Relaxed point defects in Cs4SeTe3 (P2/m)

Each is one defect in a periodic cell, named by the atoms that it adds and removes. Nearby atoms may have rearranged, and its site needn't be the most stable one. Unless it was free, the lattice is the bulk crystal's, which may come from another functional.

One interstitial H atom (Cs24HSe6Te18, charge +1), loosely relaxed in r2SCAN+rVV10:
49
Lattice="0 -9.8255 0 -11.427 0 -0.0936 -0.0852 0 -18.067" pbc="T T T"
Te -10.392 -4.92 -17.418
Cs -7.353 -7.341 -17.164
Cs -7.351 -2.502 -17.154
Se -10.456 0 -16.943
Cs -1.665 -7.289 -16.018
Te -4.645 -4.915 -15.966
Cs -1.666 -2.542 -16.022
Te -4.691 -0.001 -15.955
H -11.2 -0.003 -15.57
Te -6.968 -0.001 -14.317
Te -6.836 -4.924 -14.238
Cs -9.889 -7.213 -14.13
Cs -9.891 -2.615 -14.137
Se -0.872 -0.01 -13.254
Cs -4.184 -7.419 -13.067
Cs -4.184 -2.404 -13.061
Te -1.206 -4.912 -12.781
Se -10.448 -0.006 -11.795
Te -10.377 -4.912 -11.203
Cs -7.407 -7.408 -11.116
Cs -7.403 -2.424 -11.122
Cs -1.477 -7.621 -10.167
Cs -1.486 -2.222 -10.152
Te -4.658 -9.817 -9.97
Te -4.54 -4.909 -9.968
Te -6.8 -4.916 -8.287
Te -6.834 -0.001 -8.234
Cs -9.891 -7.43 -8.044
Cs -9.888 -2.385 -8.048
Cs -4.066 -7.382 -7.111
Cs -4.066 -2.428 -7.107
Te -1.104 -4.907 -6.87
Se -0.934 -0.002 -6.787
Se -10.461 -9.819 -5.37
Te -10.304 -4.903 -5.25
Cs -7.282 -7.376 -5.136
Cs -7.28 -2.45 -5.134
Cs -1.539 -7.463 -4.128
Cs -1.539 -2.356 -4.116
Te -4.597 -9.816 -3.902
Te -4.545 -4.911 -3.91
Te -6.806 -4.914 -2.241
Te -6.824 -0.006 -2.225
Cs -9.875 -7.437 -2.147
Cs -9.869 -2.387 -2.135
Cs -4.065 -7.4 -1.036
Cs -4.068 -2.416 -1.037
Te -1.131 -4.918 -0.929
Se -0.754 -0.001 -0.364

One interstitial H atom (Cs24HSe6Te18, charge -1), loosely relaxed in r2SCAN+rVV10:
49
Lattice="0 -9.8255 0 -11.427 0 -0.0936 -0.0852 0 -18.067" pbc="T T T"
Te -10.328 -4.91 -17.38
Se -10.042 -0.004 -17.09
Cs -7.377 -7.467 -17.046
Cs -7.375 -2.352 -17.036
Cs -1.394 -7.647 -16.252
Cs -1.404 -2.185 -16.263
Te -4.56 -9.811 -15.95
Te -4.52 -4.909 -15.925
Te -6.802 -4.907 -14.266
Cs -9.85 -7.581 -14.097
Cs -9.864 -2.231 -14.102
Te -6.623 -0.003 -14.08
Cs -3.987 -7.352 -13.09
Cs -3.976 -2.449 -13.093
Te -1.02 -4.914 -12.957
Se -0.987 -9.823 -12.679
Se -10.473 -9.819 -11.317
Te -10.258 -4.91 -11.298
Cs -7.291 -7.384 -11.141
Cs -7.285 -2.449 -11.148
Cs -1.547 -7.429 -10.075
Cs -1.546 -2.398 -10.075
Te -4.578 -9.819 -9.876
Te -4.603 -4.912 -9.868
Te -6.896 -4.917 -8.232
Te -6.851 -0.005 -8.249
Cs -9.922 -7.49 -8.128
Cs -9.925 -2.333 -8.129
Cs -4.172 -7.383 -6.991
Te -1.173 -4.916 -6.951
Cs -4.168 -2.438 -6.996
Se -1.032 -0.006 -6.79
Se -10.519 0 -5.43
Te -10.385 -4.915 -5.32
Cs -7.492 -7.433 -5.044
Cs -7.489 -2.407 -5.046
Cs -1.57 -7.438 -4.095
Cs -1.581 -2.398 -4.1
Te -4.761 -0.003 -3.997
Te -4.768 -4.915 -3.902
Te -7.033 -4.912 -2.204
Te -6.849 -0.01 -2.135
H -2.704 0.001 -2.133
Cs -10.033 -7.684 -1.877
Cs -10.047 -2.138 -1.878
Se -1.555 0.001 -1.19
Cs -4.218 -7.285 -1.022
Cs -4.208 -2.537 -1.019
Te -1.104 -4.917 -0.839

One interstitial H atom (Cs24HSe6Te18, atomic moments summing to 0.6 μB), loosely relaxed in r2SCAN+rVV10:
49
Lattice="0 -9.8255 0 -11.427 0 -0.0936 -0.0852 0 -18.067" pbc="T T T"
Te -10.376 -4.91 -17.362
Se -10.216 -9.823 -17.157
Cs -7.32 -7.363 -17.116
Cs -7.316 -2.469 -17.114
Cs -1.555 -7.493 -16.164
Cs -1.56 -2.335 -16.162
Te -4.542 -4.908 -15.962
Te -4.64 0.001 -15.964
H -10.823 -0.006 -15.82
Te -6.771 -4.919 -14.25
Te -6.81 -0.002 -14.208
Cs -9.859 -7.341 -14.101
Cs -9.861 -2.48 -14.103
Cs -4.075 -7.409 -13.083
Cs -4.071 -2.407 -13.077
Se -0.889 -0.005 -12.967
Te -1.124 -4.908 -12.845
Se -10.424 -9.824 -11.541
Te -10.325 -4.91 -11.226
Cs -7.337 -7.404 -11.126
Cs -7.331 -2.426 -11.127
Cs -1.505 -7.551 -10.116
Cs -1.508 -2.275 -10.11
Te -4.633 -9.819 -9.911
Te -4.549 -4.91 -9.94
Te -6.828 -4.916 -8.287
Te -6.857 -0.005 -8.225
Cs -9.915 -7.429 -8.064
Cs -9.913 -2.397 -8.063
Cs -4.113 -7.376 -7.044
Cs -4.111 -2.439 -7.047
Te -1.159 -4.917 -6.845
Se -0.971 -0.006 -6.806
Se -10.464 -0.001 -5.436
Te -10.376 -4.911 -5.208
Cs -7.381 -7.371 -5.096
Cs -7.376 -2.473 -5.099
Cs -1.581 -7.535 -4.083
Cs -1.584 -2.305 -4.082
Te -4.715 -9.822 -3.96
Te -4.622 -4.917 -3.88
Te -6.891 -4.913 -2.208
Te -6.882 -0.007 -2.217
Cs -9.965 -7.505 -2.039
Cs -9.974 -2.305 -2.037
Cs -4.122 -7.408 -1.063
Cs -4.116 -2.418 -1.057
Se -1.297 -9.824 -0.986
Te -1.134 -4.914 -0.851
